Relaxed structures from a DFT study of an O vacancy in a stack of amorphous ZrO2 between TiN(001) electrodes with 5.2 more O per nm²

They can include metastable forms and reference structures, such as a clean host or a free molecule. Learned potentials proposed many of the starting structures, and made any amorphous part.

A periodic cell (N65O115Ti65Zr52), relaxed in r2SCAN:
297
Lattice="10.79 0 0 0 10.79 0 -0.3467 -0.4592 28.3002" pbc="T T T"
Ti 5.835 1.726 0.005
Ti 3.322 3.385 0.001
Ti 6.68 8.306 0.038
N 10.395 0.445 0.097
N 7.927 2.1 0.117
N 1.285 2.966 0.138
N 2.925 5.484 0.118
Ti 5.038 5.881 0.052
N 7.099 6.254 0.144
N 0.445 7.18 0.092
Ti 2.494 7.548 0.067
N 8.764 8.752 0.139
N 6.248 10.402 0.106
N 3.757 1.292 0.215
N 5.453 3.773 0.153
N 9.608 4.577 0.155
N 4.58 7.919 0.243
Ti 4.177 9.962 0.176
N 2.121 9.56 0.262
N 8.346 0.043 2.163
Ti 10.422 0.436 2.175
N 1.688 0.876 2.197
Ti 3.735 1.311 2.238
N 5.851 1.702 2.17
Ti 7.953 2.122 2.201
N 10.005 2.523 2.156
Ti 1.261 2.923 2.216
N 3.35 3.375 2.16
Ti 5.461 3.78 2.228
N 7.52 4.185 2.187
Ti 9.591 4.603 2.195
N 0.863 5.035 2.16
Ti 2.917 5.427 2.231
N 5.018 5.847 2.187
Ti 7.121 6.253 2.238
N 9.175 6.683 2.164
Ti 0.425 7.134 2.203
N 2.511 7.514 2.188
N 6.688 8.341 2.185
Ti 8.793 8.774 2.196
N 0.034 9.184 2.232
N 4.185 10.005 2.24
Ti 6.291 10.424 2.24
Ti 4.6 7.909 2.264
Ti 2.058 9.616 2.268
Ti 8.341 0.046 4.329
N 10.417 0.462 4.311
Ti 5.858 1.706 4.311
N 7.929 2.119 4.311
Ti 10.003 2.531 4.324
N 1.284 2.954 4.333
Ti 3.356 3.373 4.334
N 5.437 3.783 4.328
Ti 7.519 4.187 4.349
N 9.588 4.61 4.316
Ti 0.867 5.033 4.335
N 2.939 5.442 4.337
Ti 5.016 5.861 4.308
N 7.099 6.269 4.336
Ti 9.175 6.685 4.3
N 0.447 7.104 4.331
Ti 6.69 8.347 4.295
N 8.753 8.757 4.319
Ti 4.196 10.004 4.311
N 6.269 10.421 4.331
Ti 1.695 0.875 4.388
N 3.773 1.292 4.351
Ti 2.513 7.515 4.353
N 4.606 7.931 4.362
Ti 0.031 9.178 4.382
N 2.112 9.594 4.372
Ti 10.42 0.467 6.431
Ti 7.931 2.122 6.405
Ti 1.287 2.957 6.439
Ti 5.424 3.796 6.421
Ti 9.592 4.627 6.443
Ti 2.951 5.461 6.444
Ti 7.105 6.274 6.438
Ti 8.715 8.735 6.429
Ti 6.232 10.413 6.435
N 8.337 0.048 6.453
N 1.71 0.878 6.504
Ti 3.799 1.275 6.47
N 5.86 1.721 6.468
N 10.005 2.537 6.473
N 3.36 3.373 6.497
N 7.51 4.191 6.474
N 0.874 5.028 6.497
N 5.02 5.857 6.47
N 9.155 6.687 6.463
Ti 0.397 7.084 6.452
N 2.523 7.52 6.5
Ti 4.652 7.942 6.47
N 6.681 8.343 6.479
N 0.038 9.172 6.494
Ti 2.167 9.6 6.469
N 4.199 10.002 6.482
N 6.27 10.479 8.443
N 10.391 0.47 8.459
N 3.826 1.3 8.507
N 7.948 2.119 8.53
N 5.423 3.814 8.513
N 9.594 4.6 8.46
N 2.97 5.462 8.54
N 7.08 6.218 8.497
N 0.396 7.086 8.536
N 4.604 7.902 8.469
N 8.741 8.782 8.47
Ti 8.331 0.077 8.637
Ti 1.697 0.862 8.639
N 1.281 2.947 8.616
Ti 7.53 4.167 8.618
Ti 2.542 7.511 8.648
Ti -0.036 9.158 8.623
Ti 9.998 2.531 8.742
Ti 3.408 3.395 8.696
Ti 0.836 5.062 8.733
N 2.156 9.608 8.656
Ti 5.835 1.769 8.761
Ti 5.018 5.86 8.848
Ti 9.064 6.717 9.019
Ti 6.733 8.311 9.014
Ti 4.425 9.97 9.06
O 7.769 7.578 10.448
O 5.673 9.057 10.394
O 8.158 0.068 10.496
O 1.492 0.858 10.514
O 7.626 4.019 10.528
O -0.024 9.234 10.504
O 5.997 1.969 10.599
O 9.993 2.556 10.631
O 3.338 3.264 10.602
O 1.02 4.883 10.608
O 2.508 7.664 10.552
O 9.389 5.96 10.684
O 5.16 6.096 10.72
O 3.872 10.549 10.818
Zr 2.011 9.651 11.116
Zr 1.388 2.847 11.265
Zr 8.075 1.999 11.453
Zr 7.416 5.691 11.623
Zr 9.181 9.49 11.899
Zr 3.593 6.656 12.059
Zr 4.672 2.677 12.209
Zr -0.137 5.685 12.23
Zr 5.401 9.893 12.248
O 9.342 0.631 12.494
O 6.027 4.258 12.53
O 7.284 8.953 12.489
O 3.651 8.686 12.598
O 2.611 1.923 12.707
O 9.999 7.673 12.663
O 6.018 0.954 12.828
O 8.899 4.875 12.87
O 1.022 9.873 12.876
O 0.854 3.958 12.986
O 3.523 4.708 13.031
O 1.728 6.665 13.014
O 8.125 2.526 13.507
O 3.942 -0.039 13.941
O 7.086 6.298 13.867
O 4.476 6.855 13.935
Zr 1.987 0.589 14.159
O 4.816 2.758 14.239
Zr 0.534 8.13 14.182
O 9.166 9.507 14.167
Zr 5.266 4.97 14.344
O 5.855 9.327 14.407
Zr 9.083 0.918 14.5
Zr 1.969 4.937 14.468
O -0.017 5.93 14.502
Zr 7.537 8.224 14.464
O 0.244 1.507 14.581
Zr 8.429 4.206 14.789
Zr 3.897 8.743 14.861
Zr 5.405 0.952 15.053
O 1.974 9.402 15.137
O 7.338 0.746 15.736
O 6.596 4.224 15.801
O 1.986 6.695 15.768
O 9.232 2.719 15.886
O 3.848 4.904 15.905
O 2.364 1.455 15.987
O 10.516 8.107 16.003
O 0.929 4.127 16.119
O 8.904 5.613 16.297
O 9.814 0.178 16.433
O 4.515 10.258 16.448
O 4.495 7.676 16.513
O 7.226 8.028 16.516
Zr 0.448 2.179 16.635
Zr 0.1 6.098 16.641
O 4.841 2.004 16.734
Zr 3.267 6.302 17.408
Zr 8.325 0.94 17.644
Zr 5.524 3.635 17.612
Zr 0.014 9.429 17.587
Zr 5.572 8.967 17.784
O 1.08 0.419 17.866
Zr 3.261 0.989 17.896
Zr 8.028 6.557 17.878
O 9.935 7.408 18.225
O 1.39 5.952 18.309
O 6.819 -0.182 18.423
O 9.907 2.159 18.397
O 7.216 2.643 18.377
O 1.883 2.633 18.54
O 3.996 4.735 18.516
O 1.704 8.732 18.518
O 6.579 5.338 18.667
O 9.466 10.214 18.908
O 4.356 7.565 19.013
O 4.376 10.244 18.998
O 4.469 2.216 19.149
O 9.278 5.2 19.08
O 7.062 7.952 19.108
Zr 0.427 1.306 19.767
O 2.354 0.418 19.979
Zr 2.985 3.681 20.02
Zr 8.171 3.703 19.952
Zr 0.079 6.501 19.956
Zr 2.986 9.029 20.024
Zr 5.905 0.847 20.17
Zr 5.843 6.643 20.438
Zr 8.169 9.307 20.517
O 7.971 0.633 20.716
O 9.967 8.154 20.747
O 6.463 2.707 20.91
O 1.74 5.105 21.015
O 1.616 7.639 21.014
O 6.163 9.69 20.979
O 1.357 2.587 21.143
O 9.571 2.776 21.106
O 7.263 5.047 21.251
O 4.53 5.229 21.264
O 0.147 0.209 21.538
O 10.014 5.523 21.596
O 7.271 7.528 21.59
O 4.352 7.763 21.607
O 3.748 2.902 21.669
O 4.714 0.643 21.855
Zr 2.697 1.086 22.023
O 2.775 9.763 21.983
Zr 2.865 6.324 22.346
Zr 5.638 3.719 22.439
Zr 0.315 4.023 22.415
Zr 0.446 8.902 22.352
Zr 9.03 1.105 22.464
O 8.883 9.708 22.453
Zr 4.987 9.525 22.682
Zr 8.27 6.192 22.773
O 7.702 2.435 23.399
O 10.373 2.48 23.626
O 9.984 7.615 23.56
O 1.917 7.747 23.556
O 1.512 5.085 23.73
O 6.69 5.106 23.729
O 2.105 1.816 23.832
O 4.878 2.842 24.05
O 3.985 5.694 23.969
O 6.593 9.93 23.977
O 1.017 10.086 23.994
O 9.534 4.931 24.055
O 7.516 7.401 24.283
O 3.92 -0.207 24.357
O 9.385 0.309 24.395
O 4.63 8.223 24.403
Zr 8.573 9.19 24.519
Zr 8.604 3.302 24.916
Zr 5.697 6.532 24.937
Zr 0.446 1.055 24.961
Zr 2.424 9.021 25.08
Zr 3.777 1.756 25.191
Zr -0.293 6.439 25.348
Zr 2.722 5.174 25.587
Zr 5.626 9.82 25.801
O 9.929 8.305 26.023
O 1.971 7.117 26.191
O 1.985 1.154 26.307
O 9.815 2.189 26.273
O 7.235 3.643 26.333
O 0.693 4.797 26.316
O 7.74 10.105 26.328
O 5.311 1.023 26.411
O 3.157 3.366 26.36
O 4.602 5.63 26.44
O 8.926 5.929 26.425
O 6.175 7.898 26.486
O 0.831 9.949 26.51
O 3.736 9.426 26.612
Ti -0.252 8.833 27.787
Ti 1.428 0.351 27.967
Ti 7.968 -0.452 28.139
Ti 7.155 3.71 28.112
Ti 9.682 2.091 28.165
Ti 0.522 4.563 28.182
Ti 8.814 6.234 28.22

A periodic cell (N65O115Ti65Zr52), relaxed in HSE06:
297
Lattice="10.79 0 0 0 10.79 0 -0.3467 -0.4592 28.3002" pbc="T T T"
Ti 5.829 1.719 0.021
Ti 3.319 3.45 0.004
Ti 6.688 8.341 0.047
N 10.395 0.455 0.133
N 7.924 2.123 0.134
N 2.93 5.5 0.141
Ti 5.025 5.926 0.07
N 0.444 7.21 0.122
Ti 2.47 7.535 0.129
N 6.238 10.419 0.12
N 3.753 1.307 0.241
N 1.291 2.974 0.158
N 5.461 3.788 0.179
N 9.606 4.588 0.184
N 7.093 6.271 0.18
N 8.755 8.764 0.164
Ti 4.188 9.935 0.187
N 4.58 7.931 0.268
N 2.121 9.573 0.283
N 8.336 0.058 2.176
Ti 10.453 0.421 2.179
N 1.682 0.893 2.188
Ti 3.703 1.317 2.241
N 5.849 1.721 2.171
Ti 7.974 2.172 2.22
N 10.007 2.536 2.163
Ti 1.248 2.903 2.237
N 3.347 3.394 2.166
Ti 5.48 3.789 2.24
N 7.524 4.196 2.185
Ti 9.573 4.647 2.205
N 0.865 5.049 2.17
N 5.019 5.862 2.197
N 9.175 6.703 2.164
Ti 0.394 7.179 2.235
N 2.511 7.525 2.195
N 6.685 8.36 2.19
Ti 8.765 8.766 2.216
N 0.027 9.2 2.236
N 4.185 10.021 2.235
Ti 2.91 5.432 2.274
Ti 7.146 6.242 2.251
Ti 4.636 7.936 2.291
Ti 2.08 9.664 2.277
Ti 6.256 10.459 2.265
Ti 8.338 0.075 4.327
N 10.416 0.483 4.294
N 3.78 1.31 4.343
Ti 5.882 1.689 4.302
N 7.92 2.135 4.298
Ti 9.976 2.534 4.325
N 1.287 2.975 4.321
Ti 3.373 3.438 4.331
N 5.438 3.802 4.324
N 9.586 4.619 4.313
Ti 0.91 5.049 4.334
N 2.944 5.456 4.341
Ti 4.97 5.903 4.311
N 7.093 6.291 4.336
Ti 9.197 6.705 4.294
N 0.446 7.117 4.332
Ti 2.504 7.483 4.338
Ti 6.697 8.399 4.294
N 8.758 8.775 4.318
Ti 4.21 9.989 4.301
N 6.268 10.431 4.332
Ti 1.683 0.907 4.397
Ti 7.496 4.18 4.354
N 4.603 7.95 4.371
Ti 0.015 9.196 4.373
N 2.108 9.602 4.372
N 8.338 0.07 6.422
Ti 10.458 0.453 6.392
N 5.863 1.743 6.45
Ti 7.942 2.181 6.367
Ti 1.284 2.932 6.405
Ti 5.44 3.804 6.397
Ti 9.57 4.677 6.433
Ti 2.953 5.468 6.405
Ti 7.12 6.263 6.425
Ti 0.375 7.117 6.432
Ti 8.686 8.703 6.397
Ti 2.198 9.648 6.449
Ti 6.187 10.458 6.407
N 1.711 0.89 6.499
Ti 3.776 1.288 6.464
N 10.006 2.545 6.457
N 3.36 3.397 6.49
N 7.51 4.208 6.479
N 0.874 5.038 6.48
N 5.02 5.873 6.472
N 9.152 6.704 6.473
N 2.525 7.531 6.491
Ti 4.674 7.959 6.456
N 6.678 8.361 6.472
N 0.035 9.187 6.469
N 4.202 10.016 6.479
N 10.398 0.485 8.416
N 9.594 4.596 8.42
N 8.742 8.799 8.415
N 6.259 10.491 8.407
N 3.83 1.328 8.475
N 7.938 2.14 8.495
N 5.432 3.824 8.499
N 2.96 5.479 8.524
N 7.101 6.253 8.518
N 0.391 7.096 8.501
N 4.607 7.932 8.454
Ti 8.341 0.1 8.557
Ti 1.674 0.898 8.59
N 1.28 2.954 8.592
Ti 7.52 4.161 8.624
Ti 2.538 7.487 8.643
Ti -0.045 9.193 8.57
N 2.138 9.621 8.614
Ti 9.972 2.519 8.687
Ti 3.434 3.439 8.682
Ti 0.846 5.05 8.68
Ti 5.843 1.78 8.754
Ti 5.004 5.894 8.843
Ti 9.05 6.755 8.981
Ti 6.754 8.36 8.985
Ti 4.448 9.954 9.035
O 8.167 0.07 10.413
O 7.865 7.718 10.436
O 5.704 9.106 10.363
O -0.039 9.272 10.427
O 1.498 0.876 10.463
O 7.604 3.995 10.51
O 0.966 4.871 10.547
O 2.535 7.677 10.528
O 5.999 1.946 10.578
O 9.979 2.508 10.593
O 3.335 3.289 10.585
O 9.299 5.923 10.624
O 5.143 6.114 10.716
O 3.845 10.502 10.78
Zr 1.968 9.661 11.022
Zr 1.385 2.842 11.192
Zr 8.115 1.943 11.418
Zr 7.373 5.664 11.604
Zr 9.064 9.377 11.754
Zr 10.589 5.697 12.132
Zr 3.589 6.665 12.102
Zr 4.673 2.683 12.214
Zr 5.368 9.912 12.231
O 9.227 0.475 12.488
O 6.003 4.255 12.508
O 10.042 7.671 12.473
O 7.222 8.991 12.503
O 3.751 8.637 12.612
O 2.58 1.94 12.678
O 5.96 0.979 12.831
O 1.077 9.871 12.811
O 0.752 3.951 12.902
O 8.855 4.935 12.878
O 1.699 6.652 12.935
O 3.499 4.712 13.103
O 8.253 2.486 13.462
O 6.987 6.376 13.755
O 3.941 -0.047 13.935
O 4.403 6.804 14.042
Zr 2.003 0.558 14.101
Zr 0.425 8.186 14.1
O 4.801 2.783 14.236
O 9.226 9.313 14.154
Zr 1.822 4.915 14.335
Zr 5.311 4.952 14.368
O 5.841 9.351 14.437
Zr 9.083 0.82 14.486
O -0.012 6.014 14.451
Zr 7.465 8.205 14.459
O 0.233 1.388 14.579
Zr 8.534 4.107 14.809
Zr 3.903 8.733 14.868
O 1.983 9.324 15.034
Zr 5.396 0.96 15.054
O 7.337 0.717 15.69
O 6.757 4.147 15.652
O 2.114 6.424 15.829
O 2.378 1.406 15.943
O 9.243 2.573 15.91
O 0.881 4.052 16
O -0.094 8.068 16.034
O 4.358 4.92 16.26
O 8.994 5.545 16.333
O 9.772 0.062 16.44
O 7.222 7.944 16.502
O 4.514 10.304 16.466
Zr 0.478 2.109 16.611
Zr 0.176 6.092 16.646
O 4.433 7.758 16.584
O 4.858 2.029 16.716
Zr 3.346 6.273 17.485
Zr 8.34 0.972 17.614
Zr 0.023 9.387 17.622
Zr 5.456 3.672 17.652
O 1.118 0.339 17.816
Zr 3.314 0.949 17.841
Zr 5.596 8.964 17.817
Zr 8.054 6.515 17.877
O 9.947 7.38 18.225
O 1.395 5.91 18.33
O 6.858 -0.176 18.422
O 9.968 2.1 18.369
O 7.248 2.651 18.386
O 1.885 2.567 18.467
O 1.693 8.696 18.593
O 3.981 4.745 18.704
O 6.584 5.323 18.656
O 4.396 10.213 19.006
O 9.558 10.258 18.986
O 4.466 2.194 19.11
O 4.397 7.556 19.053
O 7.09 7.942 19.107
O 9.251 5.212 19.156
Zr 0.427 1.165 19.718
O 2.359 0.385 19.956
Zr 2.883 3.6 19.981
Zr 8.126 3.711 19.985
Zr 0.077 6.489 19.979
Zr 2.997 9.014 20.057
Zr 5.924 0.837 20.181
Zr 5.851 6.66 20.479
Zr 8.196 9.307 20.555
O 7.975 0.629 20.755
O 9.997 8.153 20.77
O 6.431 2.698 20.94
O 1.721 5.056 21.023
O 1.634 7.597 21.05
O 6.194 9.699 21.007
O 1.29 2.529 21.095
O 9.501 2.819 21.173
O 7.231 5.05 21.274
O 4.555 5.291 21.405
O 0.172 0.185 21.566
O 3.702 2.891 21.622
O 10.023 5.543 21.649
O 7.303 7.52 21.594
O 4.358 7.803 21.621
O 4.675 0.613 21.821
Zr 2.662 1.075 21.994
O 2.735 9.761 21.997
Zr 5.588 3.746 22.434
Zr 0.298 4.004 22.399
Zr 2.849 6.29 22.363
Zr 0.47 8.877 22.384
Zr 9.042 1.108 22.484
O 8.882 9.708 22.476
Zr 4.99 9.543 22.698
Zr 8.25 6.178 22.813
O 7.737 2.387 23.466
O 9.975 7.622 23.613
O 1.924 7.725 23.566
O 10.397 2.469 23.657
O 1.532 5.033 23.715
O 6.632 5.132 23.727
O 2.111 1.744 23.829
O 4.825 2.855 24.029
O 3.947 5.743 24.033
O 6.591 9.91 24.001
O 1.031 10.029 24.05
O 9.499 4.931 24.111
O 7.506 7.396 24.304
O 3.962 -0.201 24.384
O 9.411 0.286 24.408
O 4.613 8.242 24.428
Zr 8.565 9.192 24.536
Zr 8.651 3.256 24.945
Zr 0.464 1.01 24.974
Zr 5.674 6.548 24.958
Zr 2.46 8.976 25.086
Zr 3.766 1.758 25.189
Zr 10.462 6.461 25.4
Zr 2.704 5.189 25.605
Zr 5.617 9.839 25.816
O 9.931 8.334 26.065
O 1.967 7.13 26.199
O 1.993 1.173 26.322
O 9.843 2.16 26.309
O 0.687 4.835 26.349
O 5.286 1.036 26.435
O 3.156 3.378 26.374
O 7.287 3.644 26.364
O 7.725 10.118 26.353
O 4.588 5.647 26.471
O 8.917 5.978 26.484
O 6.156 7.916 26.506
O 3.733 9.434 26.634
O 0.812 10 26.561
Ti -0.252 8.882 27.81
Ti 1.45 0.391 27.98
Ti 7.157 3.705 28.123
Ti 7.941 -0.43 28.159
Ti 9.691 2.107 28.186
Ti 0.537 4.569 28.214
Ti 8.827 6.269 28.262
